Relaxed structures: Pnma NiGe(101) on R-3m Bi2Te3(0001)

4 cells of NiGe(101) on 6 of Bi2Te3(0001), with [10-1] along [10-10]; the film is strained by −3.1% and −3.8% in the plane and +2.7% along its normal. The learned potential PET-MAD placed the film on the substrate, for up to three pairs of terminations. DFT then relaxed up to 6 Å on each side of the interface, with the rest of the substrate held and the rest of the film rigid, and the same atoms of each slab alone.

The interface (36 Bi, 48 Ge, 48 Ni and 54 Te atoms), relaxed in r2SCAN+rVV10:
186
Lattice="0 7.6092 0 -13.1796 0 0 0 0 56" pbc="T T F"
Te -13.172 0.005 7.216
Te -8.779 0.005 7.216
Te -4.386 0.005 7.216
Te -10.976 3.81 7.216
Te -6.583 3.81 7.216
Te -2.189 3.81 7.216
Bi -10.976 1.273 8.923
Bi -6.583 1.273 8.923
Bi -2.19 1.273 8.923
Bi -13.173 5.078 8.923
Bi -8.78 5.078 8.923
Bi -4.386 5.078 8.923
Te -13.176 2.54 10.988
Te -8.783 2.54 10.988
Te -4.39 2.54 10.988
Te -10.979 6.345 10.988
Te -6.586 6.345 10.988
Te -2.193 6.345 10.988
Bi -8.786 0 13.024
Bi -4.393 0 13.024
Bi 0 0 13.024
Bi -10.983 3.805 13.024
Bi -6.59 3.805 13.024
Bi -2.197 3.805 13.024
Te -10.983 1.268 14.743
Te -6.59 1.268 14.743
Te -2.197 1.268 14.743
Te -8.786 5.073 14.743
Te -4.393 5.073 14.743
Te 0 5.073 14.743
Te -8.786 2.536 17.755
Te -4.393 2.536 17.755
Te 0 2.536 17.755
Te -10.983 6.341 17.755
Te -6.59 6.341 17.755
Te -2.197 6.341 17.755
Bi -8.786 0 19.474
Bi -4.393 0 19.474
Bi 0 0 19.474
Bi -10.983 3.805 19.474
Bi -6.59 3.805 19.474
Bi -2.197 3.805 19.474
Te -10.983 1.268 21.513
Te -6.59 1.268 21.513
Te -2.197 1.268 21.513
Te -8.786 5.073 21.513
Te -4.393 5.073 21.513
Te 0 5.073 21.513
Bi -8.786 2.536 23.551
Bi -4.393 2.536 23.551
Bi 0 2.536 23.551
Bi -10.983 6.341 23.551
Bi -6.59 6.341 23.551
Bi -2.197 6.341 23.551
Te -8.786 0 25.27
Te -4.393 0 25.27
Te 0 0 25.27
Te -10.983 3.805 25.27
Te -6.59 3.805 25.27
Te -2.197 3.805 25.27
Te -10.983 1.268 28.283
Te -6.59 1.268 28.283
Te -2.197 1.268 28.283
Te -8.786 5.073 28.283
Te -4.393 5.073 28.283
Te 0 5.073 28.283
Bi -8.786 2.536 30.002
Bi -4.393 2.536 30.002
Bi 0 2.536 30.002
Bi -10.983 6.341 30.002
Bi -6.59 6.341 30.002
Bi -2.197 6.341 30.002
Te -8.764 0.004 32.028
Te -0.013 0.003 32.034
Te -10.982 3.796 31.954
Te -6.524 3.842 32.118
Te -2.253 3.839 32.127
Te -4.388 7.587 32.132
Bi -10.977 1.313 34.018
Bi -13.147 5.051 34.029
Bi -8.812 5.065 34.019
Bi -6.564 1.225 34.061
Bi -2.199 1.199 34.051
Bi -4.39 4.933 34.301
Te -10.97 6.412 35.724
Te -13.145 2.503 35.795
Te -8.805 2.513 35.785
Te -6.788 6.382 35.805
Te -1.985 6.375 35.82
Te -4.366 2.38 36.136
Ni -2.819 2.344 38.199
Ni -12.65 2.42 38.215
Ni -9.223 2.421 38.216
Ni -5.863 2.354 38.213
Ni -10.933 6.236 38.231
Ge -5.939 4.565 38.329
Ge -2.74 4.551 38.331
Ge -12.626 4.655 38.329
Ge -9.243 4.654 38.331
Ni -7.548 6.223 38.252
Ni -1.146 6.221 38.255
Ni -4.333 6.191 38.416
Ge -12.627 0.164 38.781
Ge -9.242 0.165 38.784
Ge -5.946 0.166 38.914
Ge -2.733 0.169 38.927
Ge -10.936 2.133 39.738
Ge -7.576 2.135 39.795
Ge -1.111 2.136 39.8
Ge -4.336 2.112 39.93
Ge -10.934 5.241 40.428
Ge -7.602 5.248 40.452
Ge -4.338 5.241 40.549
Ge -1.082 5.25 40.455
Ni -9.265 3.628 40.65
Ni -10.937 7.511 40.605
Ni -12.602 3.629 40.652
Ni -5.972 3.626 40.739
Ni -2.706 3.626 40.748
Ni -7.638 7.511 40.661
Ni -1.037 7.512 40.666
Ni -4.345 7.502 40.76
Ni -10.931 2.146 42.112
Ni -12.578 5.865 42.113
Ni -9.284 5.864 42.111
Ni -7.651 2.149 42.166
Ni -1.032 2.15 42.171
Ni -6.004 5.881 42.166
Ni -2.678 5.882 42.17
Ge -12.564 0.511 42.309
Ge -9.298 0.509 42.302
Ge -6.009 0.524 42.35
Ge -2.674 0.524 42.348
Ni -4.34 2.155 42.252
Ge -12.567 3.631 43.008
Ge -9.294 3.63 43.007
Ge -6.001 3.64 43.054
Ge -2.681 3.641 43.058
Ge -10.931 5.665 43.843
Ge -7.636 5.665 43.843
Ge -4.341 5.665 43.843
Ge -1.046 5.665 43.843
Ge -10.932 1.188 44.529
Ge -7.637 1.188 44.529
Ge -4.342 1.188 44.529
Ge -1.047 1.188 44.529
Ni -10.931 3.441 44.718
Ni -7.636 3.441 44.718
Ni -4.341 3.441 44.718
Ni -1.046 3.441 44.718
Ni -12.578 7.169 44.66
Ni -9.283 7.169 44.66
Ni -5.989 7.169 44.66
Ni -2.694 7.169 44.66
Ni -12.579 1.781 46.153
Ni -9.284 1.781 46.153
Ni -5.99 1.781 46.153
Ni -2.695 1.781 46.153
Ni -10.928 5.655 46.15
Ni -7.633 5.655 46.15
Ni -4.338 5.655 46.15
Ni -1.043 5.655 46.15
Ge -12.576 4.059 46.414
Ge -9.281 4.059 46.414
Ge -5.986 4.059 46.414
Ge -2.691 4.059 46.414
Ge -12.576 7.15 47.011
Ge -9.281 7.15 47.011
Ge -5.986 7.15 47.011
Ge -2.691 7.15 47.011
Ge -10.931 1.535 47.989
Ge -7.636 1.535 47.989
Ge -4.341 1.535 47.989
Ge -1.046 1.535 47.989
Ni -12.579 3.097 48.513
Ni -9.285 3.097 48.513
Ni -5.99 3.097 48.513
Ni -2.695 3.097 48.513
Ni -10.928 6.926 48.571
Ni -7.633 6.926 48.571
Ni -4.338 6.926 48.571
Ni -1.043 6.926 48.571
Ge -10.93 4.697 48.819
Ge -7.635 4.697 48.819
Ge -4.34 4.697 48.819
Ge -1.045 4.697 48.819

The strained slab of Pnma NiGe(101) alone (48 Ge and 48 Ni atoms), relaxed in r2SCAN+rVV10:
96
Lattice="0 7.6092 0 -13.1796 0 0 0 0 24" pbc="T T F"
Ge -9.275 4.528 6.591
Ge -2.684 4.527 6.591
Ge -12.568 4.64 6.778
Ge -5.98 4.64 6.778
Ni -9.276 2.334 6.914
Ni -2.685 2.333 6.913
Ni -12.568 2.374 6.912
Ni -5.978 2.374 6.913
Ni -10.806 6.196 6.99
Ni -7.742 6.195 6.99
Ni -4.217 6.195 6.989
Ni -1.152 6.195 6.989
Ge -12.569 0.108 7.455
Ge -5.979 0.108 7.455
Ge -9.274 0.166 7.668
Ge -2.685 0.165 7.668
Ge -10.927 2.155 8.475
Ge -7.622 2.155 8.473
Ge -4.336 2.155 8.474
Ge -1.032 2.155 8.473
Ge -10.92 5.248 9.088
Ge -7.629 5.248 9.088
Ge -4.329 5.247 9.087
Ge -1.039 5.249 9.088
Ni -12.57 3.657 9.363
Ni -9.274 3.656 9.372
Ni -5.979 3.657 9.362
Ni -2.683 3.657 9.372
Ni -11.018 7.52 9.359
Ni -7.531 7.521 9.359
Ni -4.427 7.52 9.359
Ni -0.941 7.521 9.359
Ni -10.905 2.158 10.849
Ni -7.643 2.158 10.848
Ni -4.315 2.158 10.849
Ni -1.054 2.158 10.848
Ni -12.569 5.88 10.804
Ni -9.275 5.878 10.796
Ni -5.979 5.88 10.803
Ni -2.685 5.878 10.796
Ge -12.569 0.541 11.042
Ge -9.274 0.514 10.953
Ge -5.979 0.541 11.042
Ge -2.684 0.514 10.953
Ge -12.569 3.651 11.683
Ge -9.274 3.658 11.693
Ge -5.979 3.65 11.683
Ge -2.684 3.658 11.693
Ge -10.922 5.679 12.501
Ge -7.627 5.679 12.501
Ge -4.332 5.679 12.501
Ge -1.037 5.679 12.501
Ge -10.923 1.202 13.187
Ge -7.628 1.202 13.187
Ge -4.333 1.202 13.187
Ge -1.038 1.202 13.187
Ni -12.569 7.183 13.318
Ni -9.274 7.183 13.318
Ni -5.979 7.183 13.318
Ni -2.684 7.183 13.318
Ni -10.921 3.456 13.376
Ni -7.626 3.456 13.376
Ni -4.332 3.456 13.376
Ni -1.037 3.456 13.376
Ni -12.57 1.796 14.811
Ni -9.275 1.796 14.811
Ni -5.98 1.796 14.811
Ni -2.685 1.796 14.811
Ni -10.918 5.669 14.808
Ni -7.624 5.669 14.808
Ni -4.329 5.669 14.808
Ni -1.034 5.669 14.808
Ge -12.566 4.073 15.072
Ge -9.271 4.073 15.072
Ge -5.976 4.073 15.072
Ge -2.681 4.073 15.072
Ge -12.566 7.164 15.67
Ge -9.271 7.164 15.67
Ge -5.976 7.164 15.67
Ge -2.682 7.164 15.67
Ge -10.922 1.55 16.647
Ge -7.627 1.55 16.647
Ge -4.332 1.55 16.647
Ge -1.037 1.55 16.647
Ni -12.57 3.111 17.171
Ni -9.275 3.111 17.171
Ni -5.98 3.111 17.171
Ni -2.685 3.111 17.171
Ni -10.918 6.94 17.229
Ni -7.623 6.94 17.229
Ni -4.328 6.94 17.229
Ni -1.034 6.94 17.229
Ge -10.92 4.712 17.477
Ge -7.625 4.712 17.477
Ge -4.33 4.712 17.477
Ge -1.036 4.712 17.477

The interface (36 Bi, 48 Ge, 48 Ni and 54 Te atoms), relaxed in r2SCAN+rVV10:
186
Lattice="0 7.6092 0 -13.1796 0 0 0 0 56" pbc="T T F"
Te -13.172 0.005 7.105
Te -8.779 0.005 7.105
Te -4.386 0.005 7.105
Te -10.976 3.81 7.105
Te -6.583 3.81 7.105
Te -2.189 3.81 7.105
Bi -10.976 1.273 8.812
Bi -6.583 1.273 8.812
Bi -2.19 1.273 8.812
Bi -13.173 5.078 8.812
Bi -8.78 5.078 8.812
Bi -4.386 5.078 8.812
Te -13.176 2.54 10.876
Te -8.783 2.54 10.876
Te -4.39 2.54 10.876
Te -10.979 6.345 10.876
Te -6.586 6.345 10.876
Te -2.193 6.345 10.876
Bi -8.786 0 12.912
Bi -4.393 0 12.912
Bi 0 0 12.912
Bi -10.983 3.805 12.912
Bi -6.59 3.805 12.912
Bi -2.197 3.805 12.912
Te -10.983 1.268 14.631
Te -6.59 1.268 14.631
Te -2.197 1.268 14.631
Te -8.786 5.073 14.631
Te -4.393 5.073 14.631
Te 0 5.073 14.631
Te -8.786 2.536 17.644
Te -4.393 2.536 17.644
Te 0 2.536 17.644
Te -10.983 6.341 17.644
Te -6.59 6.341 17.644
Te -2.197 6.341 17.644
Bi -8.786 0 19.363
Bi -4.393 0 19.363
Bi 0 0 19.363
Bi -10.983 3.805 19.363
Bi -6.59 3.805 19.363
Bi -2.197 3.805 19.363
Te -10.983 1.268 21.401
Te -6.59 1.268 21.401
Te -2.197 1.268 21.401
Te -8.786 5.073 21.401
Te -4.393 5.073 21.401
Te 0 5.073 21.401
Bi -8.786 2.536 23.439
Bi -4.393 2.536 23.439
Bi 0 2.536 23.439
Bi -10.983 6.341 23.439
Bi -6.59 6.341 23.439
Bi -2.197 6.341 23.439
Te -8.786 0 25.159
Te -4.393 0 25.159
Te 0 0 25.159
Te -10.983 3.805 25.159
Te -6.59 3.805 25.159
Te -2.197 3.805 25.159
Te -10.983 1.268 28.171
Te -6.59 1.268 28.171
Te -2.197 1.268 28.171
Te -8.786 5.073 28.171
Te -4.393 5.073 28.171
Te 0 5.073 28.171
Bi -8.786 2.536 29.89
Bi -4.393 2.536 29.89
Bi 0 2.536 29.89
Bi -10.983 6.341 29.89
Bi -6.59 6.341 29.89
Bi -2.197 6.341 29.89
Te -8.788 0.04 31.898
Te -4.355 7.582 31.924
Te -0.04 7.581 31.924
Te -11.003 3.827 31.981
Te -6.572 3.827 31.982
Te -2.197 3.79 31.955
Bi -11.097 1.146 33.941
Bi -6.477 1.149 33.941
Bi -2.197 1.233 33.944
Bi -8.789 5.141 33.889
Bi -4.395 5.13 34.078
Bi -0.001 5.126 34.075
Te -8.788 2.514 35.316
Te -4.329 2.522 35.813
Te -0.064 2.52 35.812
Te -11.062 6.311 35.913
Te -6.516 6.312 35.914
Te -2.197 6.384 35.893
Ge -11.611 3.695 37.837
Ge -8.789 3.728 37.807
Ge -5.965 3.697 37.834
Ge -2.195 3.72 37.752
Ge -8.785 0.358 38.151
Ge -11.917 0.579 38.416
Ge -5.656 0.581 38.413
Ge -2.195 0.629 38.435
Ni -3.932 2.195 38.512
Ni -0.458 2.196 38.511
Ni -2.188 5.932 38.52
Ni -11.919 5.892 38.601
Ni -5.67 5.894 38.599
Ni -10.191 2.082 38.747
Ni -7.381 2.083 38.746
Ni -8.774 5.812 38.733
Ge -3.879 5.233 40.041
Ni -3.901 7.494 39.954
Ni -0.492 7.494 39.957
Ni -12.041 3.591 40.146
Ni -5.526 3.592 40.143
Ni -2.198 3.607 40.072
Ge -0.514 5.231 40.057
Ni -10.341 7.486 40.104
Ni -7.229 7.487 40.105
Ni -8.786 3.606 40.262
Ge -10.418 5.244 40.294
Ge -7.15 5.242 40.306
Ge -0.541 2.095 40.849
Ge -3.85 2.094 40.851
Ge -10.421 2.081 41.014
Ge -7.147 2.082 41.012
Ge -12.096 0.066 41.736
Ge -5.474 0.066 41.736
Ge -2.196 0.067 41.677
Ge -8.785 0.072 41.823
Ge -12.116 4.572 42.407
Ge -5.452 4.572 42.407
Ge -2.197 4.556 42.354
Ge -8.786 4.592 42.467
Ni -12.126 2.314 42.62
Ni -5.445 2.314 42.621
Ni -2.195 2.298 42.575
Ni -10.468 6.193 42.624
Ni -7.102 6.192 42.625
Ni -3.811 6.19 42.587
Ni -0.58 6.189 42.586
Ni -8.784 2.33 42.687
Ni -12.078 0.068 44.12
Ni -8.783 0.068 44.12
Ni -5.488 0.068 44.12
Ni -2.193 0.068 44.12
Ni -10.434 3.951 44.079
Ni -7.139 3.951 44.079
Ni -3.844 3.951 44.079
Ni -0.549 3.951 44.079
Ge -10.432 1.696 44.28
Ge -7.137 1.696 44.28
Ge -3.842 1.696 44.28
Ge -0.547 1.696 44.28
Ge -10.433 6.184 44.958
Ge -7.138 6.184 44.958
Ge -3.843 6.184 44.958
Ge -0.548 6.184 44.958
Ge -12.082 4.162 45.783
Ge -8.787 4.162 45.783
Ge -5.492 4.162 45.783
Ge -2.197 4.162 45.783
Ge -12.082 1.022 46.458
Ge -8.787 1.022 46.458
Ge -5.492 1.022 46.458
Ge -2.197 1.022 46.458
Ni -10.434 2.659 46.552
Ni -7.139 2.659 46.552
Ni -3.844 2.659 46.552
Ni -0.549 2.659 46.552
Ni -12.082 6.359 46.665
Ni -8.787 6.359 46.665
Ni -5.492 6.359 46.665
Ni -2.197 6.359 46.665
Ni -10.433 0.388 47.981
Ni -7.139 0.388 47.981
Ni -3.844 0.388 47.981
Ni -0.549 0.388 47.981
Ni -12.08 4.093 48.105
Ni -8.785 4.093 48.105
Ni -5.49 4.093 48.105
Ni -2.195 4.093 48.105
Ge -10.432 5.749 48.389
Ge -7.137 5.749 48.389
Ge -3.842 5.749 48.389
Ge -0.547 5.749 48.389
Ge -10.435 2.515 48.933
Ge -7.14 2.515 48.933
Ge -3.845 2.515 48.933
Ge -0.55 2.515 48.933

The strained slab of Pnma NiGe(101) alone (48 Ge and 48 Ni atoms), relaxed in r2SCAN+rVV10:
96
Lattice="0 7.6092 0 -13.1796 0 0 0 0 25.6" pbc="T T F"
Ge -12.079 3.767 7.223
Ge -8.784 3.767 7.223
Ge -5.489 3.767 7.223
Ge -2.194 3.767 7.223
Ge -12.079 0.551 7.679
Ge -8.784 0.551 7.679
Ge -5.489 0.551 7.679
Ge -2.194 0.551 7.679
Ni -10.431 2.197 8.045
Ni -7.136 2.197 8.045
Ni -3.841 2.197 8.045
Ni -0.546 2.197 8.045
Ni -12.079 5.918 8.145
Ni -8.784 5.918 8.145
Ni -5.489 5.918 8.145
Ni -2.194 5.918 8.145
Ni -10.432 7.543 9.459
Ni -7.137 7.543 9.459
Ni -3.842 7.543 9.459
Ni -0.547 7.543 9.459
Ni -12.079 3.648 9.608
Ni -8.784 3.648 9.608
Ni -5.489 3.648 9.608
Ni -2.194 3.648 9.608
Ge -10.431 5.286 9.671
Ge -7.136 5.286 9.671
Ge -3.842 5.286 9.671
Ge -0.547 5.286 9.671
Ge -10.431 2.119 10.35
Ge -7.136 2.119 10.35
Ge -3.842 2.119 10.35
Ge -0.546 2.119 10.35
Ge -12.079 0.097 11.175
Ge -8.784 0.097 11.175
Ge -5.489 0.097 11.175
Ge -2.194 0.097 11.175
Ge -12.079 4.601 11.864
Ge -8.784 4.601 11.864
Ge -5.489 4.601 11.864
Ge -2.195 4.601 11.864
Ni -12.079 2.341 12.069
Ni -8.784 2.341 12.069
Ni -5.489 2.341 12.069
Ni -2.194 2.341 12.069
Ni -10.431 6.221 12.06
Ni -7.137 6.221 12.06
Ni -3.842 6.221 12.06
Ni -0.547 6.221 12.06
Ni -10.433 3.978 13.523
Ni -7.138 3.978 13.523
Ni -3.843 3.978 13.523
Ni -0.548 3.978 13.523
Ni -12.077 0.095 13.564
Ni -8.782 0.095 13.564
Ni -5.488 0.095 13.564
Ni -2.193 0.095 13.564
Ge -10.431 1.724 13.724
Ge -7.136 1.724 13.724
Ge -3.841 1.724 13.724
Ge -0.546 1.724 13.724
Ge -10.432 6.212 14.402
Ge -7.137 6.212 14.402
Ge -3.842 6.212 14.402
Ge -0.547 6.212 14.402
Ge -12.081 4.189 15.228
Ge -8.786 4.189 15.228
Ge -5.491 4.189 15.228
Ge -2.196 4.189 15.228
Ge -12.081 1.049 15.903
Ge -8.786 1.049 15.903
Ge -5.491 1.049 15.903
Ge -2.196 1.049 15.903
Ni -10.433 2.687 15.996
Ni -7.138 2.687 15.996
Ni -3.843 2.687 15.996
Ni -0.548 2.687 15.996
Ni -12.081 6.387 16.11
Ni -8.786 6.387 16.11
Ni -5.491 6.387 16.11
Ni -2.196 6.387 16.11
Ni -10.432 0.415 17.425
Ni -7.138 0.415 17.425
Ni -3.843 0.415 17.425
Ni -0.548 0.415 17.425
Ni -12.079 4.12 17.55
Ni -8.784 4.12 17.55
Ni -5.489 4.12 17.55
Ni -2.194 4.12 17.55
Ge -10.431 5.776 17.834
Ge -7.136 5.776 17.834
Ge -3.841 5.776 17.834
Ge -0.546 5.776 17.834
Ge -10.434 2.543 18.377
Ge -7.139 2.543 18.377
Ge -3.844 2.543 18.377
Ge -0.549 2.543 18.377
